Relaxed structures: P-4m2 AlGaAs2(100) [zincblende (110)] on Pbam Pb3O4(100)

3 cells of AlGaAs2(100) on 2 of Pb3O4(100), with [011] along [001]; the film is strained by +0.9% and −0.9% in the plane and +0.1% along its normal. The learned potential PET-MAD placed the film on the substrate, for up to three pairs of terminations. DFT then relaxed up to 6 Å on each side of the interface, with the rest of the substrate held and the rest of the film rigid, and the same atoms of each slab alone.

The interface (18 Al, 36 As, 18 Ga, 56 O and 42 Pb atoms), relaxed in r2SCAN+rVV10:
170
Lattice="6.878 0 0 0 9.8833 0 0 0 60.48" pbc="T T F"
O 1.724 1.006 6.785
O 5.163 1.006 6.785
O 0.002 8.006 6.817
O 3.441 8.006 6.817
Pb 0.003 0.054 7.702
Pb 3.442 0.054 7.702
Pb 1.721 3.101 7.836
Pb 5.16 3.101 7.836
Pb 1.721 6.942 7.797
Pb 5.16 6.942 7.797
O 0.003 1.98 8.836
O 3.442 1.98 8.836
O 1.72 8.987 8.879
O 5.159 8.987 8.879
O 1.72 4.048 10.078
O 5.159 4.048 10.078
O 3.436 6.847 10.166
O 6.875 6.847 10.166
Pb 1.723 1.833 11.162
Pb 5.162 1.833 11.162
Pb 0 4.949 11.193
Pb 3.439 4.949 11.193
Pb 1.717 8.053 11.196
Pb 5.156 8.053 11.196
O 0 3.029 12.196
O 3.439 3.029 12.196
O 1.72 5.833 12.293
O 5.159 5.833 12.293
O 1.72 0.891 13.481
O 5.159 0.891 13.481
O 0 7.971 13.578
O 3.439 7.971 13.578
Pb 1.72 3.094 14.536
Pb 5.159 3.094 14.536
Pb 0 0 14.589
Pb 3.439 0 14.589
Pb 1.72 6.789 14.642
Pb 5.159 6.789 14.642
O 0 1.912 15.6
O 3.439 1.912 15.6
O 1.72 8.992 15.697
O 5.159 8.992 15.697
O 1.72 4.051 16.885
O 5.159 4.051 16.885
O 0 6.854 16.982
O 3.439 6.854 16.982
Pb 1.72 1.848 17.94
Pb 5.159 1.848 17.94
Pb 0 4.942 17.993
Pb 3.439 4.942 17.993
Pb 1.72 8.036 18.046
Pb 5.159 8.036 18.046
O 0 3.029 19.004
O 3.439 3.029 19.004
O 1.72 5.833 19.101
O 5.159 5.833 19.101
O 1.72 0.891 20.289
O 5.159 0.891 20.289
O 0 7.971 20.386
O 3.439 7.971 20.386
Pb 1.72 3.094 21.344
Pb 5.159 3.094 21.344
Pb 0 0 21.397
Pb 3.439 0 21.397
Pb 1.72 6.789 21.45
Pb 5.159 6.789 21.45
O 0 1.912 22.408
O 3.439 1.912 22.408
O 1.72 8.992 22.505
O 5.159 8.992 22.505
O 1.72 4.051 23.693
O 5.159 4.051 23.693
O 0 6.854 23.791
O 3.439 6.854 23.791
Pb 5.132 1.722 24.484
Pb 3.428 4.908 24.722
Pb 0.02 4.94 24.766
Pb 1.709 8.022 24.783
Pb 5.133 7.975 25.003
Pb 1.638 1.777 25.333
O 3.489 3.01 25.776
O 1.777 5.829 25.844
O 5.139 5.77 25.908
O 6.808 3.197 26.005
O 5.344 0.956 26.778
O 0.096 7.698 27.221
O 3.671 7.863 27.395
O 1.741 1.149 27.54
Pb 5.055 2.954 27.563
Pb 1.901 6.609 28.076
Pb 5.313 6.567 28.253
Pb 6.837 9.807 28.277
Pb 1.53 3.068 28.81
Pb 3.57 9.748 28.798
O 6.522 2.266 29.676
O 1.893 8.507 29.68
O 5.022 8.178 30.134
O 2.603 1.864 30.314
Al 6.004 1.66 31.199
As 1.107 5.628 31.221
Al 1.37 8.095 31.267
As 5.935 8.993 31.429
As 3.675 2.497 31.579
Al 3.26 4.893 31.868
As 0.148 2.412 33.348
As 2.429 9.021 33.334
Ga 0.212 4.88 33.37
Ga 4.751 8.288 33.44
Ga 2.455 1.59 33.504
As 4.797 5.809 33.46
Al 5.922 1.623 35.397
Al 3.607 4.924 35.434
As 1.303 5.741 35.406
Al 1.337 8.208 35.382
As 5.915 9.055 35.438
As 3.622 2.462 35.454
Ga 2.47 1.622 37.422
As 0.168 2.449 37.421
Ga 0.177 4.917 37.422
As 4.753 5.743 37.421
Ga 4.763 8.211 37.422
As 2.46 9.037 37.421
Al 5.904 1.63 39.422
As 3.614 2.47 39.422
Al 3.611 4.924 39.422
As 1.321 5.765 39.422
Al 1.318 8.219 39.422
As 5.906 9.059 39.422
Ga 2.47 1.622 41.424
As 0.168 2.449 41.423
Ga 0.177 4.917 41.424
As 4.753 5.743 41.423
Ga 4.763 8.211 41.424
As 2.46 9.037 41.423
Al 5.904 1.63 43.424
As 3.614 2.47 43.424
Al 3.611 4.924 43.424
As 1.321 5.765 43.424
Al 1.318 8.219 43.424
As 5.906 9.059 43.424
Ga 2.47 1.622 45.426
As 0.168 2.449 45.425
Ga 0.177 4.917 45.426
As 4.753 5.743 45.425
Ga 4.763 8.211 45.426
As 2.46 9.037 45.425
Al 5.904 1.63 47.426
As 3.614 2.47 47.426
Al 3.611 4.924 47.426
As 1.321 5.765 47.426
Al 1.318 8.219 47.426
As 5.906 9.059 47.426
Ga 2.452 1.62 49.405
As 0.14 2.444 49.448
Ga 0.16 4.914 49.405
As 4.726 5.738 49.448
Ga 4.745 8.209 49.405
As 2.433 9.033 49.448
As 3.619 2.475 51.402
As 1.327 5.769 51.402
As 5.912 9.064 51.402
Al 5.914 1.639 51.523
Al 3.621 4.933 51.523
Al 1.328 8.227 51.523
Ga 2.12 1.389 52.959
Ga 6.705 4.683 52.959
Ga 4.412 7.977 52.959
As 0.024 2.37 53.658
As 4.61 5.664 53.658
As 2.317 8.959 53.658

The strained slab of P-4m2 AlGaAs2(100) [zincblende (110)] alone (18 Al, 36 As and 18 Ga atoms), relaxed in r2SCAN+rVV10:
72
Lattice="6.878 0 0 0 9.8833 0 0 0 35.84" pbc="T T F"
As 3.465 2.345 6.678
As 1.172 5.639 6.678
As 5.757 8.933 6.677
Al 5.574 1.373 7.339
Al 3.281 4.668 7.339
Al 0.989 7.963 7.339
Ga 2.494 1.623 8.83
Ga 0.201 4.918 8.83
Ga 4.786 8.212 8.83
As 0.183 2.449 8.92
As 4.768 5.744 8.92
As 2.476 9.038 8.92
Al 5.909 1.606 10.928
As 3.601 2.434 10.895
Al 3.616 4.901 10.928
As 1.308 5.729 10.895
Al 1.324 8.195 10.928
As 5.893 9.023 10.895
Ga 2.476 1.617 12.918
As 0.173 2.443 12.918
Ga 0.183 4.912 12.918
As 4.758 5.738 12.918
Ga 4.768 8.206 12.918
As 2.466 9.032 12.918
Al 5.909 1.625 14.919
As 3.619 2.465 14.919
Al 3.616 4.919 14.919
As 1.327 5.76 14.919
Al 1.324 8.214 14.919
As 5.912 9.054 14.919
Ga 2.476 1.617 16.92
As 0.173 2.443 16.92
Ga 0.183 4.912 16.92
As 4.758 5.738 16.92
Ga 4.768 8.206 16.92
As 2.466 9.032 16.92
Al 5.909 1.625 18.921
As 3.619 2.465 18.921
Al 3.616 4.919 18.921
As 1.327 5.76 18.921
Al 1.324 8.214 18.921
As 5.912 9.054 18.921
Ga 2.476 1.617 20.922
As 0.173 2.443 20.922
Ga 0.183 4.912 20.922
As 4.758 5.738 20.922
Ga 4.768 8.206 20.922
As 2.466 9.032 20.922
Al 5.909 1.625 22.923
As 3.619 2.465 22.923
Al 3.616 4.919 22.923
As 1.327 5.76 22.923
Al 1.324 8.214 22.923
As 5.912 9.054 22.923
Ga 2.458 1.615 24.901
As 0.146 2.439 24.945
Ga 0.165 4.909 24.901
As 4.731 5.733 24.945
Ga 4.75 8.204 24.901
As 2.438 9.028 24.945
As 3.625 2.47 26.899
As 1.332 5.764 26.899
As 5.918 9.059 26.899
Al 5.919 1.633 27.019
Al 3.626 4.928 27.019
Al 1.334 8.222 27.019
Ga 2.125 1.384 28.456
Ga 6.711 4.678 28.456
Ga 4.418 7.973 28.456
As 0.03 2.365 29.155
As 4.615 5.659 29.155
As 2.322 8.954 29.155

The interface (18 Al, 36 As, 18 Ga, 56 O and 42 Pb atoms), relaxed in r2SCAN+rVV10:
170
Lattice="6.878 0 0 0 9.8833 0 0 0 60.48" pbc="T T F"
O 1.724 1.006 6.959
O 5.163 1.006 6.959
O 0.002 8.006 6.99
O 3.441 8.006 6.99
Pb 0.003 0.054 7.875
Pb 3.442 0.054 7.875
Pb 1.721 3.101 8.009
Pb 5.16 3.101 8.009
Pb 1.721 6.942 7.97
Pb 5.16 6.942 7.97
O 0.003 1.98 9.01
O 3.442 1.98 9.01
O 1.72 8.987 9.053
O 5.159 8.987 9.053
O 1.72 4.048 10.252
O 5.159 4.048 10.252
O 3.436 6.847 10.339
O 6.875 6.847 10.339
Pb 1.723 1.833 11.335
Pb 5.162 1.833 11.335
Pb 0 4.949 11.367
Pb 3.439 4.949 11.367
Pb 1.717 8.053 11.37
Pb 5.156 8.053 11.37
O 0 3.029 12.369
O 3.439 3.029 12.369
O 1.72 5.833 12.466
O 5.159 5.833 12.466
O 1.72 0.891 13.655
O 5.159 0.891 13.655
O 0 7.971 13.752
O 3.439 7.971 13.752
Pb 1.72 3.094 14.71
Pb 5.159 3.094 14.71
Pb 0 0 14.762
Pb 3.439 0 14.762
Pb 1.72 6.789 14.815
Pb 5.159 6.789 14.815
O 0 1.912 15.773
O 3.439 1.912 15.773
O 1.72 8.992 15.87
O 5.159 8.992 15.87
O 1.72 4.051 17.059
O 5.159 4.051 17.059
O 0 6.854 17.156
O 3.439 6.854 17.156
Pb 1.72 1.848 18.114
Pb 5.159 1.848 18.114
Pb 0 4.942 18.166
Pb 3.439 4.942 18.166
Pb 1.72 8.036 18.219
Pb 5.159 8.036 18.219
O 0 3.029 19.177
O 3.439 3.029 19.177
O 1.72 5.833 19.274
O 5.159 5.833 19.274
O 1.72 0.891 20.463
O 5.159 0.891 20.463
O 0 7.971 20.56
O 3.439 7.971 20.56
Pb 1.72 3.094 21.518
Pb 5.159 3.094 21.518
Pb 0 0 21.57
Pb 3.439 0 21.57
Pb 1.72 6.789 21.623
Pb 5.159 6.789 21.623
O 0 1.912 22.581
O 3.439 1.912 22.581
O 1.72 8.992 22.678
O 5.159 8.992 22.678
O 1.72 4.051 23.867
O 5.159 4.051 23.867
O 0 6.854 23.964
O 3.439 6.854 23.964
Pb 1.711 1.811 24.861
Pb 3.438 4.943 24.924
Pb 6.873 4.941 24.928
Pb 5.166 8.038 24.998
Pb 5.157 1.833 25.12
Pb 1.729 7.997 25.107
O 0.051 3.083 25.978
O 3.415 3.102 26.044
O 1.709 5.806 26.042
O 5.148 5.81 26.054
O 1.673 1.063 27.232
O 6.796 7.91 27.311
O 5.206 1.219 27.35
O 3.362 7.745 27.431
Pb 1.865 3.132 27.984
Pb 5.125 6.668 28.258
Pb 6.849 0.027 28.435
Pb 5.356 3.14 28.446
Pb 1.615 6.684 28.414
Pb 3.379 9.842 28.622
O 3.602 2.413 29.619
O 0.229 2.495 29.924
O 1.795 8.467 29.888
O 4.963 8.499 29.921
As 3.054 5.242 31.224
As 0.919 1.772 31.409
Ga 3.136 2.816 31.359
Ga 1.051 9.118 31.389
As 5.628 8.26 31.521
Ga 5.2 5.918 31.923
As 4.304 1.806 33.314
Al 6.606 2.55 33.417
Al 2.122 5.92 33.365
Al 4.336 9.243 33.402
As 6.723 4.989 33.495
As 2.077 8.37 33.464
As 0.916 1.764 35.404
Ga 3.226 2.6 35.379
As 3.202 5.064 35.399
Ga 5.497 5.906 35.438
As 5.5 8.373 35.387
Ga 0.921 9.202 35.431
As 4.364 1.766 37.404
Al 6.654 2.606 37.404
As 6.657 5.061 37.404
Al 2.069 5.901 37.404
As 2.072 8.355 37.404
Al 4.362 9.195 37.404
As 0.918 1.788 39.405
Ga 3.221 2.614 39.406
As 3.211 5.082 39.405
Ga 5.513 5.908 39.406
As 5.504 8.377 39.405
Ga 0.928 9.203 39.406
As 4.364 1.766 41.406
Al 6.654 2.606 41.406
As 6.657 5.061 41.406
Al 2.069 5.901 41.406
As 2.072 8.355 41.406
Al 4.362 9.195 41.406
As 0.918 1.788 43.407
Ga 3.221 2.614 43.408
As 3.211 5.082 43.407
Ga 5.513 5.908 43.408
As 5.504 8.377 43.407
Ga 0.928 9.203 43.408
As 4.364 1.766 45.408
Al 6.654 2.606 45.408
As 6.657 5.061 45.408
Al 2.069 5.901 45.408
As 2.072 8.355 45.408
Al 4.362 9.195 45.408
As 0.918 1.788 47.409
Ga 3.221 2.614 47.41
As 3.211 5.082 47.409
Ga 5.513 5.908 47.41
As 5.504 8.377 47.409
Ga 0.928 9.203 47.41
As 4.352 1.792 49.424
Al 6.652 2.624 49.397
As 6.644 5.086 49.424
Al 2.066 5.918 49.397
As 2.059 8.381 49.424
Al 4.359 9.213 49.397
As 0.926 1.777 51.398
As 3.218 5.072 51.398
As 5.511 8.366 51.398
Ga 3.234 2.603 51.491
Ga 5.527 5.898 51.491
Ga 0.942 9.192 51.491
Al 6.315 2.847 52.979
Al 1.73 6.141 52.979
Al 4.022 9.436 52.979
As 4.206 1.875 53.64
As 6.499 5.17 53.64
As 1.914 8.464 53.64

The strained slab of P-4m2 AlGaAs2(100) [zincblende (110)] alone (18 Al, 36 As and 18 Ga atoms), relaxed in r2SCAN+rVV10:
72
Lattice="6.878 0 0 0 9.8833 0 0 0 35.84" pbc="T T F"
As 0.772 1.96 6.691
As 3.065 5.254 6.691
As 5.358 8.549 6.691
Ga 2.873 2.938 7.381
Ga 5.166 6.232 7.381
Ga 0.581 9.527 7.38
Al 6.664 2.69 8.825
Al 2.078 5.985 8.825
Al 4.371 9.279 8.825
As 4.366 1.855 8.939
As 6.659 5.15 8.939
As 2.073 8.444 8.939
As 0.887 1.881 10.891
Ga 3.199 2.708 10.939
As 3.18 5.176 10.891
Ga 5.492 6.002 10.939
As 5.473 8.47 10.891
Ga 0.906 9.297 10.939
As 4.356 1.86 12.916
Al 6.646 2.7 12.916
As 6.648 5.154 12.916
Al 2.06 5.995 12.916
As 2.063 8.449 12.916
Al 4.353 9.289 12.916
As 0.91 1.882 14.917
Ga 3.212 2.708 14.918
As 3.202 5.176 14.917
Ga 5.505 6.002 14.918
As 5.495 8.47 14.917
Ga 0.919 9.297 14.918
As 4.356 1.86 16.918
Al 6.646 2.7 16.918
As 6.648 5.154 16.918
Al 2.06 5.995 16.918
As 2.063 8.449 16.918
Al 4.353 9.289 16.918
As 0.91 1.882 18.919
Ga 3.212 2.708 18.92
As 3.202 5.176 18.919
Ga 5.505 6.002 18.92
As 5.495 8.47 18.919
Ga 0.919 9.297 18.92
As 4.356 1.86 20.921
Al 6.646 2.7 20.92
As 6.648 5.154 20.921
Al 2.06 5.995 20.92
As 2.063 8.449 20.921
Al 4.353 9.289 20.92
As 0.91 1.882 22.921
Ga 3.212 2.708 22.922
As 3.202 5.176 22.921
Ga 5.505 6.002 22.922
As 5.495 8.47 22.921
Ga 0.919 9.297 22.922
As 4.343 1.886 24.936
Al 6.643 2.718 24.909
As 6.636 5.18 24.936
Al 2.058 6.012 24.909
As 2.05 8.475 24.936
Al 4.35 9.307 24.909
As 0.917 1.871 26.91
As 3.21 5.166 26.91
As 5.502 8.46 26.91
Ga 3.226 2.697 27.003
Ga 5.518 5.992 27.003
Ga 0.933 9.286 27.003
Al 6.306 2.941 28.491
Al 1.721 6.235 28.491
Al 4.014 9.53 28.491
As 4.198 1.969 29.152
As 6.49 5.264 29.152
As 1.905 8.558 29.152
